Relaxed structures from a DFT study of these cases:
- Mo(CO)6 adsorbed on a full inhibitor layer of butyltrihydroxysilane (bound by Si(nBu)(OH)3 + H* → SiC4H11O2* + H2O; 2.8 per nm²) on amorphous SiO2 with 4.1 OH per nm²
- the reaction [C4H11O2Si]* + Mo(CO)6 → [C4H11O2Si]Mo(CO)5* + CO at a full inhibitor layer of butyltrihydroxysilane (bound by Si(nBu)(OH)3 + H* → SiC4H11O2* + H2O; 2.8 per nm²) on amorphous SiO2 with 4.1 OH per nm²
- the reaction Mo(CO)6 → Mo(CO)5* + CO at a full inhibitor layer of butyltrihydroxysilane (bound by Si(nBu)(OH)3 + H* → SiC4H11O2* + H2O; 2.8 per nm²) on amorphous SiO2 with 4.1 OH per nm²
- Mo(CO)6 adsorbed on a full inhibitor layer of butyltrihydroxysilane (bound by Si(nBu)(OH)3 + H* → SiC4H11O2* + H2O; 2.8 per nm²), less one molecule per cell, on amorphous SiO2 with 4.1 OH per nm²
- the reaction [C4H11O2Si]* + Mo(CO)6 → [C4H11O2Si]Mo(CO)5* + CO at a full inhibitor layer of butyltrihydroxysilane (bound by Si(nBu)(OH)3 + H* → SiC4H11O2* + H2O; 2.8 per nm²), less one molecule per cell, on amorphous SiO2 with 4.1 OH per nm²
- the reaction Mo(CO)6 → Mo(CO)5* + CO at a full inhibitor layer of butyltrihydroxysilane (bound by Si(nBu)(OH)3 + H* → SiC4H11O2* + H2O; 2.8 per nm²), less one molecule per cell, on amorphous SiO2 with 4.1 OH per nm²

They can include metastable forms and reference structures, such as a clean host or a free molecule. Learned potentials proposed many of the starting structures, and made any amorphous part.

A slab (C21H52MoO73Si33), relaxed in r2SCAN+rVV10 with the first 34 atoms held:
180
Lattice="12.0481 0 0 -0.1842 12.0409 0 0 0 32.5" pbc="T T F"
H 6.495 8.504 6
H 1.397 2.37 6.221
H 5.891 4.253 6.189
H 11.44 11.547 6.236
O 0.269 11.591 6.618
O 0.771 2.226 6.933
O 8.161 3.645 7.092
H 10.633 4.226 7.212
Si 6.606 3.958 7.436
Si 6.571 8.685 7.449
Si 0.771 0.764 7.654
O 7.192 10.182 7.744
H 2.94 4.14 7.884
Si 9.444 3.98 8.027
O 5.941 2.668 8.148
O 7.549 7.546 8.092
O 5.076 8.57 8.086
O 2.237 0.405 8.21
O 6.488 5.182 8.481
O 9.145 0.083 8.704
O 11.695 0.874 8.784
O 9.067 5.368 8.81
O 3.884 10.753 8.875
O 9.703 2.679 8.951
Si 7.654 6.183 8.968
Si 7.948 10.878 9.001
Si 3.326 0.06 9.347
Si 10.2 1.178 9.301
Si 4.285 9.267 9.312
O 8.806 9.659 9.647
O 2.968 8.441 9.835
O 6.863 11.426 10.101
O 5.329 9.28 10.562
O 2.308 11.819 10.685
Si 2.996 4.295 9.338
O 3.012 5.891 9.483
O 4.484 1.159 9.665
Si 5.369 2.52 9.679
O 4.365 3.736 9.99
O 1.774 3.615 10.166
O 7.309 6.471 10.512
Si 2.832 7.028 10.585
O 6.526 2.665 10.843
O 10.357 1.083 10.899
Si 9.22 9.485 11.203
O 1.39 6.796 11.289
O 10.725 9.99 11.396
O 11.73 3.222 11.638
O 4.117 7.042 11.604
Si 1.301 3.312 11.694
O 9.032 7.979 11.72
Si 7.132 11.504 11.708
O 8.019 0.875 11.921
O 9.071 3.143 11.948
Si 7.691 7.094 11.943
Si 4.99 8.399 11.913
Si 10.483 2.267 11.991
Si 7.592 2.409 12.049
Si 2.018 0.305 12.133
O 8.196 10.366 12.103
O 2 1.934 12.208
O 0.32 11.847 12.308
O 6.435 7.981 12.497
O 1.667 4.588 12.654
Si 11.516 10.544 12.69
Si 1.114 6.121 12.75
O 5.941 11.461 12.812
O 4.03 9.277 12.857
O 8.058 5.959 12.998
O 0.452 9.341 13.118
O 2.76 11.613 13.236
H 4.46 5.87 13.33
O 11.638 6.182 13.318
O 10.753 1.669 13.463
O 7.084 2.614 13.586
H 9.285 3.881 13.608
O 1.922 7.132 13.747
O 5.214 5.506 13.803
O 10.428 11.046 13.794
Si 3.374 10.29 13.935
Si 1.166 8.478 14.299
Si 10.274 0.467 14.447
O 9.314 4.271 14.496
Si 8.516 5.687 14.524
H 7.96 10.262 14.476
Si 5.981 11.309 14.46
O 8.678 0.692 14.59
Si 7.498 1.752 14.932
Si 11.261 6.573 14.89
O 2.311 9.472 14.859
O 7.111 10.262 14.927
O 4.553 10.749 14.918
O 9.652 6.751 15.022
H 5.779 8.327 14.981
O 3.101 2.029 15.123
O 6.25 0.721 15.238
O -0.058 8.001 15.246
Si 5.571 5.968 15.325
O 7.207 5.692 15.469
H 4.219 7.954 15.698
C 5.291 7.734 15.758
O 10.896 0.507 15.902
O 11.879 5.446 15.858
O 1.16 11.733 16.037
C 3.645 1.652 16.054
H 10.615 3.83 16.137
H 4.169 4.342 16.12
O 7.8 2.626 16.223
H 1.518 10.866 16.249
O 4.758 5.051 16.402
O 2.08 6.571 16.695
O 10.402 3.195 16.837
O 1.891 3.997 16.83
H 3.005 6.305 16.793
Si 0.098 0.252 16.929
Si 1.029 5.359 17.021
H 1.516 3.133 17.09
C 5.827 8.194 17.127
H 6.905 8.001 17.19
H 5.725 9.283 17.181
H 11.738 2.337 17.344
H 7.711 5.088 17.27
Si 8.855 3.167 17.387
Mo 4.873 0.89 17.526
O 0.474 1.748 17.477
C 3.776 11.13 17.487
O 3.175 10.16 17.639
O 8.43 4.684 17.769
H 10.387 6.356 17.904
H 11.474 10.101 17.861
C 5.526 2.72 18.172
H 4.036 7.604 18.16
C 5.118 7.571 18.328
C 11.476 11.121 18.27
H 5.384 6.512 18.413
H 11.565 7.579 18.355
H 9.051 1.006 18.461
H 10.438 11.319 18.565
C 0.189 5.538 18.654
C 11.143 6.611 18.654
C 6.085 12.001 18.679
C 8.888 2.026 18.83
O 5.763 3.661 18.781
H 11.802 4.573 18.94
C 3.685 1.191 19.025
H 8.503 7.297 19.21
H 1.388 11.072 19.195
H 7.898 2.019 19.294
O 6.846 11.418 19.307
H 0.95 5.762 19.412
H 10.942 2.347 19.463
H 9.541 8.688 19.537
C 0.344 11.201 19.498
C 5.432 8.292 19.631
H 5.023 9.304 19.624
H 6.508 8.375 19.793
H 0.471 0.164 19.93
O 2.995 1.401 19.924
C 9.937 2.366 19.897
C 9.244 7.702 19.904
C 10.436 6.762 19.995
H 0.09 9.164 20.123
H 9.778 3.388 20.259
H 10.096 5.774 20.325
H 5.004 7.767 20.487
C 0.024 10.164 20.566
H 10.049 0.382 20.709
H 11.147 7.113 20.751
H 8.757 7.839 20.871
H 11.032 10.284 20.891
C 9.901 1.403 21.079
H 8.902 1.419 21.527
H 1.998 10.115 21.458
H 11.957 1.717 21.699
C 0.96 10.265 21.763
C 10.952 1.733 22.129
H 0.894 11.251 22.228
H 10.79 2.731 22.544
H 0.723 9.518 22.523
H 10.931 1.021 22.956

A slab (C16H52O68Si33), relaxed in r2SCAN+rVV10 with the first 34 atoms held:
169
Lattice="12.0481 0 0 -0.1842 12.0409 0 0 0 30" pbc="T T F"
H 6.495 8.504 6
H 1.397 2.37 6.221
H 5.891 4.253 6.189
H 11.44 11.547 6.235
O 0.269 11.591 6.618
O 0.771 2.226 6.933
O 8.161 3.645 7.092
H 10.633 4.226 7.212
Si 6.606 3.958 7.436
Si 6.571 8.685 7.449
Si 0.771 0.764 7.654
O 7.192 10.182 7.744
H 2.94 4.14 7.884
Si 9.444 3.98 8.027
O 5.941 2.668 8.148
O 7.549 7.546 8.092
O 5.076 8.57 8.086
O 2.237 0.405 8.21
O 6.488 5.182 8.481
O 9.145 0.083 8.704
O 11.695 0.874 8.784
O 9.067 5.368 8.81
O 3.884 10.753 8.875
O 9.703 2.679 8.951
Si 7.654 6.183 8.968
Si 7.948 10.878 9.001
Si 3.326 0.06 9.346
Si 10.2 1.178 9.301
Si 4.285 9.267 9.312
O 8.806 9.659 9.647
O 2.968 8.441 9.835
O 6.863 11.426 10.101
O 5.329 9.28 10.562
O 2.308 11.819 10.685
Si 3.016 4.305 9.339
O 2.989 5.897 9.51
O 4.469 1.17 9.665
Si 5.37 2.52 9.675
O 4.392 3.757 9.983
O 1.817 3.596 10.173
O 7.313 6.467 10.517
Si 2.825 7.039 10.612
O 6.532 2.633 10.825
O 10.325 1.074 10.898
Si 9.199 9.479 11.21
O 1.392 6.822 11.342
O 10.69 10.014 11.42
O 11.732 3.249 11.53
O 4.111 7.051 11.626
Si 1.295 3.335 11.684
O 9.013 7.975 11.738
Si 7.101 11.487 11.704
O 9.059 3.165 11.835
Si 10.47 2.325 11.913
Si 4.977 8.418 11.929
O 7.953 0.859 12.046
Si 7.6 2.429 12.035
Si 7.679 7.074 11.964
Si 1.999 0.317 12.121
O 8.179 10.362 12.104
O 1.98 1.954 12.255
O 0.288 11.901 12.28
O 6.411 7.952 12.52
O 1.636 4.599 12.67
Si 11.467 10.615 12.698
O 5.848 11.314 12.707
Si 1.099 6.142 12.801
O 3.979 9.279 12.864
O 8.049 5.93 13.017
O 0.43 9.43 13.118
O 2.709 11.643 13.268
O 10.753 1.799 13.399
O 11.625 6.168 13.378
H 4.525 5.909 13.492
O 7.166 2.758 13.56
H 9.369 3.805 13.818
O 1.865 7.179 13.812
O 10.395 11.178 13.796
O 5.078 5.337 14.03
Si 3.346 10.304 13.954
Si 1.11 8.555 14.31
H 7.932 10.24 14.389
Si 5.942 11.286 14.364
Si 10.357 0.63 14.45
Si 8.497 5.697 14.56
O 9.324 4.287 14.65
O 8.815 0.931 14.808
H 1.774 2.166 14.751
O 6.249 0.742 14.914
Si 7.443 1.822 14.893
Si 11.225 6.639 14.925
O 2.255 9.538 14.884
O 7.096 10.277 14.865
O 4.529 10.762 14.926
O 9.619 6.793 15.015
O 11.89 8.114 15.21
H 5.67 8.27 15.367
O 1.278 2.476 15.515
O 7.231 5.743 15.528
Si 5.583 5.841 15.504
O 11.326 0.707 15.717
H 4.023 7.709 15.67
C 5.073 7.557 15.945
O 11.871 5.63 15.997
H 2.116 11.838 16.103
O 7.383 2.681 16.221
H 1.945 3.898 16.27
Si 0.538 1.381 16.521
H 9.788 3.813 16.48
O 2.232 4.728 16.706
O 5.117 4.772 16.654
H 4.153 4.721 16.794
C 1.758 0.086 17.01
O 1.756 7.196 17.108
H 0.256 10.405 17.085
Si 1.019 5.728 17.15
H 8.067 9.583 17.233
H 7.672 12.038 17.181
O 9.658 3.396 17.347
C 5.237 7.833 17.448
H 3.976 9.568 17.391
H 5.684 9.938 17.4
H 9.539 0.36 17.491
H 9.782 9.905 17.461
H 2.509 0.57 17.648
H 1.323 7.917 17.574
H 11.145 2.633 17.696
Si 8.09 2.977 17.676
C 1.029 10.875 17.708
O -0.019 2.211 17.782
H 6.255 7.582 17.772
C 4.931 9.274 17.839
H 1.843 10.145 17.796
H 6.459 4.456 17.897
C 8.575 0.196 17.984
H 4.568 7.167 18.003
C 8.835 9.759 17.991
H 10.269 5.935 18.163
O 7.271 4.188 18.365
H 8.925 8.852 18.592
C 8.159 1.463 18.739
C 0.227 5.396 18.784
C 8.492 10.979 18.839
H 0.065 4.319 18.873
C 10.95 6.143 18.995
H 11.122 7.226 18.988
H 11.655 11.825 19.022
C 0.464 11.147 19.097
H 7.177 1.321 19.205
H 11.311 9.355 19.258
C 4.881 9.462 19.349
H 7.541 10.817 19.358
H 8.855 1.658 19.566
H 0.94 5.658 19.575
H 4.709 10.505 19.623
H 9.247 11.125 19.619
H 8.273 6.398 19.694
H 1.216 11.68 19.689
H 4.078 8.863 19.788
H 5.816 9.142 19.815
C 0.054 9.867 19.808
H 0.902 9.179 19.899
H 10.031 4.686 20.264
C 10.252 5.759 20.295
C 8.968 6.544 20.525
H 9.175 7.614 20.618
H 11.729 10.06 20.815
H 10.94 5.908 21.134
H 8.461 6.224 21.437

A slab (C16H52O68Si33), relaxed in r2SCAN+rVV10 with the first 34 atoms held:
169
Lattice="12.0481 0 0 -0.1842 12.0409 0 0 0 30" pbc="T T F"
H 6.495 8.504 6
H 1.397 2.37 6.221
H 5.891 4.253 6.189
H 11.44 11.547 6.236
O 0.269 11.591 6.618
O 0.771 2.226 6.933
O 8.161 3.645 7.092
H 10.633 4.226 7.212
Si 6.606 3.958 7.436
Si 6.571 8.685 7.449
Si 0.771 0.764 7.654
O 7.192 10.182 7.744
H 2.94 4.14 7.884
Si 9.444 3.98 8.027
O 5.941 2.668 8.148
O 7.549 7.546 8.092
O 5.076 8.57 8.086
O 2.237 0.405 8.21
O 6.488 5.182 8.481
O 9.145 0.083 8.704
O 11.695 0.874 8.784
O 9.067 5.368 8.81
O 3.884 10.753 8.875
O 9.703 2.679 8.951
Si 7.654 6.183 8.968
Si 7.948 10.878 9.001
Si 3.326 0.06 9.346
Si 10.2 1.178 9.301
Si 4.285 9.267 9.312
O 8.806 9.659 9.647
O 2.968 8.441 9.835
O 6.863 11.426 10.101
O 5.329 9.28 10.562
O 2.308 11.819 10.685
Si 3.006 4.312 9.332
O 2.995 5.904 9.479
O 4.469 1.168 9.663
Si 5.359 2.522 9.668
O 4.375 3.753 9.985
O 1.794 3.622 10.161
O 7.332 6.455 10.526
Si 2.842 7.033 10.597
O 6.516 2.643 10.819
O 10.33 1.083 10.901
Si 9.197 9.483 11.212
O 1.406 6.806 11.325
O 10.684 10.029 11.427
O 11.725 3.272 11.542
O 4.13 7.046 11.589
Si 1.295 3.341 11.678
O 9.02 7.98 11.747
Si 7.099 11.496 11.703
O 9.041 3.175 11.787
Si 10.453 2.351 11.902
Si 4.981 8.397 11.927
Si 7.596 2.445 12.017
Si 7.69 7.07 11.973
Si 2.001 0.327 12.116
O 7.941 0.873 12.05
O 8.177 10.371 12.105
O 1.994 1.959 12.21
O 0.291 11.91 12.289
O 6.426 7.957 12.517
O 1.657 4.591 12.671
Si 11.453 10.638 12.705
O 5.844 11.325 12.704
Si 1.141 6.139 12.79
O 3.989 9.276 12.864
O 8.07 5.929 13.037
O 0.391 9.442 13.156
O 2.711 11.657 13.273
O 10.735 1.848 13.403
O 11.666 6.142 13.39
O 7.098 2.79 13.529
H 5.382 4.537 13.682
O 1.88 7.206 13.783
O 10.379 11.221 13.79
Si 3.358 10.308 13.943
O 5.127 5.408 14.004
H 10.036 4.003 14.151
Si 1.124 8.561 14.308
H 7.912 10.247 14.339
Si 10.325 0.67 14.441
Si 5.938 11.308 14.358
Si 8.545 5.658 14.566
O 9.282 4.199 14.715
O 8.778 0.964 14.778
O 6.221 0.773 14.897
Si 7.416 1.857 14.866
Si 11.283 6.622 14.935
O 2.262 9.553 14.88
O 7.112 10.325 14.868
O 4.531 10.776 14.927
O 9.676 6.753 15.001
H 2.216 1.607 15.065
O -0.1 8.083 15.255
H 5.784 8.242 15.346
O 1.489 2.095 15.464
Si 5.65 5.814 15.499
O 7.299 5.678 15.562
H 4.121 7.694 15.572
O 11.244 0.753 15.742
C 5.154 7.54 15.901
O 11.906 5.57 15.985
H 1.961 3.669 16.134
O 7.342 2.695 16.21
Si 0.507 1.307 16.548
O 2.26 4.509 16.535
H 9.679 3.877 16.603
O 5.113 4.755 16.632
H 1.789 11.384 16.64
H 4.143 4.658 16.686
O 1.983 6.991 16.91
Si 1.143 5.583 17.043
H 7.732 11.956 17.135
H 8.151 9.508 17.249
O 9.565 3.403 17.443
C 5.254 7.814 17.409
H 3.929 9.509 17.361
H 5.626 9.934 17.372
C 1.194 11.94 17.375
H 4.084 0.706 17.479
H 1.68 7.72 17.456
H 9.564 0.304 17.569
H 3.041 2.108 17.645
O 0.04 2.448 17.59
H 11.147 2.724 17.617
Si 7.999 2.925 17.7
H 9.84 9.801 17.656
H 0.417 11.242 17.712
H 6.268 7.592 17.767
C 4.895 9.242 17.806
H 6.346 4.379 17.918
H 4.589 7.124 17.939
C 8.568 0.128 17.99
C 8.837 9.683 18.081
C 3.421 1.23 18.179
O 7.117 4.067 18.428
C 2.258 0.32 18.562
H 11.493 7.352 18.621
C 8.075 1.382 18.717
H 11.623 4.776 18.716
H 8.841 8.787 18.705
C 0.454 5.425 18.752
C 8.428 10.923 18.867
H 7.077 1.202 19.132
H 5.014 2.384 19.109
H 2.469 11.467 19.058
H 1.636 0.834 19.301
C 0.062 6.791 19.338
C 4.842 9.417 19.318
H 7.44 10.769 19.314
C 4.207 1.706 19.392
H 1.175 4.926 19.407
H 0.965 7.395 19.507
H 8.719 1.594 19.581
H 4.66 10.455 19.602
H 9.118 11.09 19.702
H 4.047 8.806 19.755
H 5.781 9.104 19.782
H 4.647 0.865 19.936
H 3.555 2.24 20.088
H 10.414 6.145 20.48
H 10.472 8.676 20.545
C 11.344 6.695 20.653
C 11.041 8.063 21.248
H 11.927 6.097 21.362
H -0.086 8.602 21.484
H 10.457 7.983 22.167

A slab (C22H52MoO74Si33), relaxed in r2SCAN+rVV10 with the first 34 atoms held:
182
Lattice="12.0481 0 0 -0.1842 12.0409 0 0 0 32.5" pbc="T T F"
H 6.495 8.504 6
H 1.397 2.37 6.221
H 5.891 4.253 6.189
H 11.44 11.547 6.236
O 0.269 11.591 6.618
O 0.771 2.226 6.933
O 8.161 3.645 7.092
H 10.633 4.226 7.212
Si 6.606 3.958 7.436
Si 6.571 8.685 7.449
Si 0.771 0.764 7.654
O 7.192 10.182 7.744
H 2.94 4.14 7.884
Si 9.444 3.98 8.027
O 5.941 2.668 8.148
O 7.549 7.546 8.092
O 5.076 8.57 8.086
O 2.237 0.405 8.21
O 6.488 5.182 8.481
O 9.145 0.083 8.704
O 11.695 0.874 8.784
O 9.067 5.368 8.81
O 3.884 10.753 8.875
O 9.703 2.679 8.951
Si 7.654 6.183 8.968
Si 7.948 10.878 9.001
Si 3.326 0.06 9.347
Si 10.2 1.178 9.301
Si 4.285 9.267 9.312
O 8.806 9.659 9.647
O 2.968 8.441 9.835
O 6.863 11.426 10.101
O 5.329 9.28 10.562
O 2.308 11.819 10.685
Si 3.008 4.307 9.338
O 2.981 5.898 9.517
O 4.465 1.17 9.661
Si 5.363 2.521 9.67
O 4.383 3.757 9.981
O 1.804 3.598 10.164
O 7.315 6.468 10.516
Si 2.822 7.042 10.616
O 6.522 2.63 10.813
O 10.336 1.086 10.899
Si 9.194 9.484 11.214
O 1.389 6.832 11.35
O 10.681 10.03 11.435
O 11.725 3.276 11.543
O 4.109 7.055 11.631
Si 1.291 3.344 11.681
O 9.012 7.979 11.744
Si 7.103 11.501 11.703
O 9.04 3.182 11.762
Si 10.446 2.358 11.898
Si 4.981 8.42 11.932
O 7.953 0.873 12.049
Si 7.6 2.449 12.017
Si 7.687 7.063 11.966
Si 1.998 0.324 12.117
O 8.173 10.368 12.105
O 1.981 1.963 12.246
O 0.284 11.921 12.285
O 6.412 7.936 12.524
O 1.656 4.607 12.661
Si 11.453 10.644 12.71
O 5.847 11.32 12.7
Si 1.112 6.146 12.81
O 3.984 9.284 12.867
O 8.069 5.9 12.999
O 0.413 9.46 13.142
O 2.71 11.652 13.262
O 10.716 1.852 13.398
H 4.554 5.922 13.429
O 11.643 6.13 13.41
O 7.138 2.783 13.53
O 1.856 7.202 13.816
O 10.383 11.227 13.802
O 5.057 5.34 14.005
Si 3.35 10.315 13.952
H 10.063 4.009 14.258
Si 1.105 8.578 14.322
H 7.926 10.255 14.352
Si 5.943 11.306 14.358
Si 10.332 0.679 14.452
Si 8.513 5.639 14.538
H 1.765 2.187 14.572
O 8.793 0.971 14.826
O 9.258 4.194 14.752
O 6.237 0.768 14.891
Si 7.421 1.86 14.862
Si 11.239 6.649 14.944
O 2.257 9.556 14.886
O 7.114 10.317 14.864
O 4.534 10.776 14.92
O 9.627 6.756 14.966
O 11.88 8.128 15.213
O 1.217 2.552 15.273
H 5.823 8.286 15.399
O 7.233 5.678 15.491
Si 5.59 5.862 15.457
H 4.129 7.8 15.457
O 11.298 0.78 15.723
C 5.12 7.596 15.879
O 11.861 5.644 16.035
H 2.114 11.969 16.022
H 1.944 3.935 16.055
O 7.306 2.711 16.201
Si 0.542 1.531 16.4
O 2.259 4.723 16.542
O 5.082 4.814 16.62
H 4.109 4.744 16.716
H 9.622 3.931 16.786
C 1.813 0.304 16.93
O 1.801 7.18 17.043
Si 1.082 5.705 17.124
H 3.94 9.665 17.228
H 7.835 11.906 17.162
H 0.401 10.588 17.258
C 5.072 7.849 17.395
H 8.561 9.483 17.433
H 5.66 9.92 17.413
H 2.595 0.864 17.461
O 0.04 2.494 17.59
O 9.457 3.389 17.573
H 9.572 0.479 17.685
H 11.143 2.715 17.684
Si 7.892 2.898 17.712
H 6.2 4.372 17.739
H 1.546 7.824 17.709
H 4.273 7.239 17.82
C 4.823 9.306 17.766
H 10.164 10.129 17.797
C 1.161 11.17 17.797
H 6.002 7.516 17.865
C 8.583 0.176 18.049
O 9.507 6.324 17.989
C 8.444 6.704 17.982
H 2.008 10.493 17.957
C 9.206 9.84 18.241
O 6.931 4.078 18.349
C 7.882 1.361 18.724
H 11.552 4.769 18.695
C 0.421 5.352 18.812
H 9.389 9.009 18.923
H 11.915 0.12 19.019
H 6.848 1.095 18.969
C 8.566 11.014 18.967
H 11.608 7.339 19.057
C 0.612 11.597 19.154
H 1.12 4.704 19.347
C 4.634 9.489 19.265
H 7.59 10.717 19.366
H 4.453 10.533 19.53
H 1.502 0.251 19.621
C 0.119 6.602 19.65
H 3.784 8.9 19.625
H 11.708 9.709 19.635
H 8.369 1.576 19.683
O 3.54 5.757 19.797
H 5.515 9.153 19.819
H 9.177 11.3 19.831
H 1.056 7.089 19.945
C 4.579 5.318 20.014
C 0.371 10.411 20.075
H 1.301 9.868 20.262
Mo 6.385 4.548 20.563
H 10.432 5.77 20.588
C 7.164 6.436 20.642
C 5.491 2.72 20.768
O 7.547 7.5 20.845
C 11.356 6.271 20.898
O 4.946 1.734 20.98
H -0.029 10.722 21.041
C 8.165 3.806 21.25
H 10.422 8.209 21.181
H 11.909 5.538 21.494
O 9.139 3.409 21.705
C 11.023 7.49 21.744
H -0.118 8.002 22.073
C 5.875 4.874 22.423
H 10.454 7.213 22.633
O 5.571 5.057 23.519

A slab (C21H52MoO73Si33), relaxed in r2SCAN+rVV10 with the first 34 atoms held:
180
Lattice="12.0481 0 0 -0.1842 12.0409 0 0 0 32.5" pbc="T T F"
H 6.495 8.504 6
H 1.397 2.37 6.221
H 5.891 4.253 6.189
H 11.44 11.547 6.236
O 0.269 11.591 6.618
O 0.771 2.226 6.933
O 8.161 3.645 7.092
H 10.633 4.226 7.212
Si 6.606 3.958 7.436
Si 6.571 8.685 7.449
Si 0.771 0.764 7.654
O 7.192 10.182 7.744
H 2.94 4.14 7.884
Si 9.444 3.98 8.027
O 5.941 2.668 8.148
O 7.549 7.546 8.092
O 5.076 8.57 8.086
O 2.237 0.405 8.21
O 6.488 5.182 8.481
O 9.145 0.083 8.704
O 11.695 0.874 8.784
O 9.067 5.368 8.81
O 3.884 10.753 8.875
O 9.703 2.679 8.951
Si 7.654 6.183 8.968
Si 7.948 10.878 9.001
Si 3.326 0.06 9.347
Si 10.2 1.178 9.301
Si 4.285 9.267 9.312
O 8.806 9.659 9.647
O 2.968 8.441 9.835
O 6.863 11.426 10.101
O 5.329 9.28 10.562
O 2.308 11.819 10.685
Si 3.007 4.308 9.338
O 2.976 5.899 9.519
O 4.465 1.171 9.662
Si 5.362 2.522 9.67
O 4.382 3.759 9.98
O 1.804 3.598 10.166
O 7.323 6.462 10.521
Si 2.82 7.044 10.619
O 6.52 2.636 10.813
O 10.336 1.086 10.899
Si 9.197 9.485 11.213
O 1.388 6.835 11.357
O 10.687 10.024 11.428
O 11.723 3.279 11.54
O 4.109 7.055 11.631
Si 1.289 3.346 11.682
O 9.014 7.981 11.745
Si 7.105 11.501 11.703
O 9.04 3.185 11.76
Si 10.445 2.359 11.896
Si 4.981 8.42 11.932
O 7.95 0.876 12.043
Si 7.6 2.452 12.015
Si 7.691 7.065 11.971
Si 1.999 0.325 12.117
O 8.181 10.374 12.103
O 1.978 1.964 12.247
O 0.287 11.916 12.284
O 6.412 7.936 12.522
O 1.65 4.608 12.665
Si 11.46 10.636 12.704
O 5.848 11.317 12.698
Si 1.11 6.147 12.817
O 3.983 9.284 12.866
O 8.074 5.918 13.021
O 0.418 9.45 13.135
O 2.712 11.655 13.262
O 10.72 1.848 13.393
H 4.592 5.92 13.406
O 11.643 6.138 13.425
O 7.145 2.784 13.531
O 1.86 7.2 13.823
O 10.39 11.215 13.796
O 5.077 5.333 13.993
Si 3.351 10.316 13.951
H 10.072 4.033 14.262
Si 1.111 8.578 14.323
Si 10.337 0.669 14.439
H 7.953 10.298 14.418
Si 5.943 11.303 14.354
H 1.769 2.187 14.578
Si 8.517 5.653 14.561
O 8.793 0.947 14.8
O 9.265 4.206 14.758
O 6.237 0.766 14.883
Si 7.431 1.849 14.853
O 2.258 9.56 14.888
O 7.101 10.302 14.864
O 4.535 10.775 14.92
Si 11.242 6.66 14.961
O 9.631 6.766 14.999
O 11.892 8.136 15.225
O 1.212 2.552 15.272
H 5.75 8.278 15.309
O 7.238 5.68 15.517
Si 5.595 5.849 15.452
H 4.086 7.746 15.567
O 11.296 0.775 15.713
C 5.124 7.58 15.876
H 1.929 3.925 16.074
O 11.861 5.656 16.053
H 2.148 12.001 16.071
O 7.341 2.686 16.201
Si 0.53 1.535 16.398
O 2.248 4.707 16.569
O 5.07 4.795 16.602
H 4.096 4.731 16.697
H 9.584 3.981 16.776
C 1.795 0.316 16.958
Si 1.081 5.703 17.142
O 1.828 7.166 17.069
H 7.712 11.935 17.103
H 8.33 9.492 17.167
H 0.411 10.565 17.18
H 3.947 9.57 17.266
C 5.24 7.864 17.382
H 5.644 9.981 17.373
H 9.519 0.401 17.517
H 2.54 0.876 17.538
H 9.993 10.01 17.458
O 0.011 2.505 17.575
O 9.443 3.468 17.587
H 11.118 2.743 17.655
Si 7.906 2.883 17.718
H 6.157 4.299 17.72
H 6.255 7.639 17.734
H 1.552 7.826 17.71
C 4.883 9.296 17.765
C 1.108 11.165 17.781
H 4.57 7.186 17.915
C 9.049 9.751 17.95
C 8.548 0.135 17.95
H 1.958 10.511 18.01
O 6.869 3.993 18.346
H 9.217 8.861 18.558
C 7.972 1.333 18.719
H 11.561 4.709 18.683
C 0.376 5.366 18.813
C 8.537 10.916 18.791
H 11.738 0.074 18.869
H 11.376 7.275 18.915
H 6.965 1.096 19.081
C 0.432 11.572 19.086
C 4.74 9.473 19.271
H 7.58 10.649 19.252
H 1.095 4.805 19.415
H 11.53 9.662 19.465
H 4.505 10.506 19.538
H 1.26 0.24 19.617
H 8.575 1.523 19.615
C -0.068 6.628 19.567
H 9.229 11.121 19.615
H 3.941 8.836 19.662
H 5.659 9.195 19.792
O 3.539 5.775 19.854
H 0.811 7.215 19.86
C 4.586 5.335 20.032
C 0.133 10.376 19.974
O 7.708 7.461 20.226
H 1.054 9.852 20.245
C 7.257 6.408 20.288
Mo 6.406 4.567 20.531
H 10.26 5.758 20.494
C 11.162 6.293 20.81
C 5.499 2.765 20.868
H 11.686 10.67 20.9
H 10.194 8.222 21.041
O 4.969 1.777 21.108
C 8.177 3.812 21.224
H 11.73 5.589 21.427
C 10.781 7.515 21.631
O 9.135 3.401 21.7
H 11.67 8.038 21.992
C 6.003 5.064 22.381
H 10.182 7.236 22.5
O 5.761 5.365 23.467
